Relaxed structures: Fm-3m Al(100) on I4/mmm NbGa3(001)

9 cells of Al(100) on 5 of NbGa3(001), with [01-1] along [120]; the film is strained by +0.1% and +0.1% in the plane and −0.1% along its normal. The learned potential PET-MAD placed the film on the substrate, for up to three pairs of terminations. DFT then relaxed up to 6 Å on each side of the interface, with the rest of the substrate held and the rest of the film rigid, and the same atoms of each slab alone.

The strained slab of Fm-3m Al(100) alone (Al54), relaxed in r2SCAN+rVV10:
54
Lattice="3.7789 7.5579 0 -7.5579 3.7789 0 0 0 24" pbc="T T F"
Al 0.658 2.507 7.123
Al -1.861 3.767 7.123
Al -4.381 5.027 7.123
Al 1.918 5.027 7.123
Al -0.602 6.286 7.123
Al -3.121 7.546 7.123
Al 3.177 7.546 7.123
Al 0.658 8.806 7.123
Al -1.861 10.065 7.123
Al -1.232 1.878 9.069
Al -3.751 3.137 9.069
Al -6.27 4.397 9.069
Al 0.028 4.397 9.069
Al -2.491 5.657 9.069
Al -5.011 6.916 9.069
Al 1.288 6.916 9.069
Al -1.232 8.176 9.069
Al -3.751 9.435 9.069
Al 0.658 2.507 10.977
Al -1.862 3.767 10.977
Al -4.381 5.027 10.977
Al 1.917 5.027 10.977
Al -0.602 6.286 10.977
Al -3.121 7.546 10.977
Al 3.177 7.546 10.977
Al 0.658 8.806 10.977
Al -1.862 10.065 10.977
Al -1.232 1.878 13.009
Al -3.751 3.137 13.009
Al -6.271 4.397 13.009
Al 0.028 4.397 13.009
Al -2.492 5.657 13.009
Al -5.011 6.916 13.009
Al 1.287 6.916 13.009
Al -1.232 8.176 13.009
Al -3.751 9.436 13.009
Al 0.657 2.508 15.02
Al -1.862 3.767 15.02
Al -4.382 5.027 15.02
Al 1.917 5.027 15.02
Al -0.603 6.287 15.02
Al -3.122 7.546 15.02
Al 3.176 7.546 15.02
Al 0.657 8.806 15.02
Al -1.862 10.065 15.02
Al -1.231 1.876 17.048
Al -3.751 3.136 17.048
Al -6.27 4.395 17.048
Al 0.028 4.395 17.048
Al -2.491 5.655 17.048
Al -5.01 6.915 17.048
Al 1.288 6.915 17.048
Al -1.231 8.174 17.048
Al -3.751 9.434 17.048

The interface (Al54Ga45Nb15), relaxed in r2SCAN+rVV10:
114
Lattice="3.7789 7.5579 0 -7.5579 3.7789 0 0 0 38.4" pbc="T T F"
Ga -3.77 3.772 7.483
Ga 0.009 3.772 7.483
Ga -3.77 7.551 7.483
Ga 0.009 7.551 7.483
Ga -3.77 11.33 7.483
Nb -1.885 1.888 7.958
Nb -5.664 5.667 7.958
Nb -1.885 5.667 7.958
Nb 1.894 5.667 7.958
Nb -1.885 9.446 7.958
Ga -3.775 1.89 9.993
Ga 0.004 1.89 9.993
Ga -5.664 3.778 9.993
Ga -1.885 3.778 9.993
Ga -3.775 5.669 9.993
Ga 0.004 5.669 9.993
Ga -5.664 7.557 9.993
Ga -1.885 7.557 9.993
Ga 1.894 7.557 9.993
Ga -3.775 9.448 9.993
Ga -1.886 1.888 12.108
Ga -5.665 5.667 12.108
Ga -1.886 5.667 12.108
Ga 1.893 5.667 12.108
Ga -1.886 9.446 12.108
Nb -7.556 3.778 12.247
Nb -3.777 3.778 12.247
Nb 0.002 3.778 12.247
Nb -3.777 7.557 12.247
Nb 0.002 7.557 12.247
Ga 0 1.889 14.367
Ga -5.668 3.775 14.369
Ga -1.888 3.784 14.371
Ga 1.888 3.78 14.372
Ga -3.775 5.673 14.371
Ga -0.001 5.67 14.375
Ga -1.887 7.556 14.377
Ga 1.889 7.555 14.371
Ga -3.779 9.445 14.373
Ga 0 9.443 14.372
Ga -3.778 3.781 16.507
Ga -0.006 3.787 16.527
Ga -3.774 7.56 16.539
Ga 3.775 7.552 16.514
Nb -1.892 1.885 16.6
Nb -5.674 5.673 16.596
Nb -1.896 5.674 16.624
Nb 1.887 5.664 16.61
Ga -0.007 7.553 16.551
Nb -1.882 9.448 16.621
Ga -3.771 1.93 18.727
Ga 0.013 1.902 18.658
Ga -5.698 3.747 18.678
Ga -1.864 3.794 18.718
Ga -3.794 5.608 18.724
Ga -5.631 7.524 18.71
Ga 1.856 7.604 18.705
Ga -3.839 9.457 18.724
Ga 0.037 5.669 18.771
Ga -1.916 7.565 18.821
Al -0.194 8.042 20.932
Al -1.511 5.545 20.993
Al -4.007 6.868 20.974
Al -0.227 1.777 21.146
Al -2.758 3.019 21.051
Al -5.233 4.327 21.098
Al 1.021 4.327 21.055
Al 2.341 6.787 21.084
Al -2.695 9.345 21.054
Al -2.141 1.148 22.931
Al -4.626 2.375 22.928
Al -7.137 3.655 22.939
Al -0.85 3.701 22.926
Al -3.344 4.951 22.921
Al -5.858 6.207 22.934
Al 0.391 6.213 22.917
Al -2.097 7.434 22.91
Al -4.619 8.692 22.931
Al -0.223 1.784 24.849
Al -2.738 3.042 24.872
Al -5.244 4.305 24.864
Al 1.034 4.312 24.868
Al -1.483 5.567 24.887
Al -3.982 6.83 24.881
Al 2.302 6.807 24.866
Al -0.221 8.067 24.886
Al -2.719 9.331 24.88
Al -2.105 1.152 26.879
Al -4.624 2.411 26.879
Al -7.143 3.671 26.879
Al -0.845 3.671 26.879
Al -3.364 4.93 26.879
Al -5.884 6.19 26.879
Al 0.415 6.19 26.879
Al -2.105 7.45 26.879
Al -4.624 8.709 26.879
Al -0.216 1.781 28.89
Al -2.735 3.041 28.89
Al -5.254 4.301 28.89
Al 1.044 4.301 28.89
Al -1.475 5.56 28.89
Al -3.995 6.82 28.89
Al 2.304 6.82 28.89
Al -0.216 8.08 28.89
Al -2.735 9.339 28.89
Al -2.104 1.15 30.918
Al -4.623 2.41 30.918
Al -7.143 3.669 30.918
Al -0.844 3.669 30.918
Al -3.364 4.929 30.918
Al -5.883 6.188 30.918
Al 0.415 6.188 30.918
Al -2.104 7.448 30.918
Al -4.623 8.708 30.918
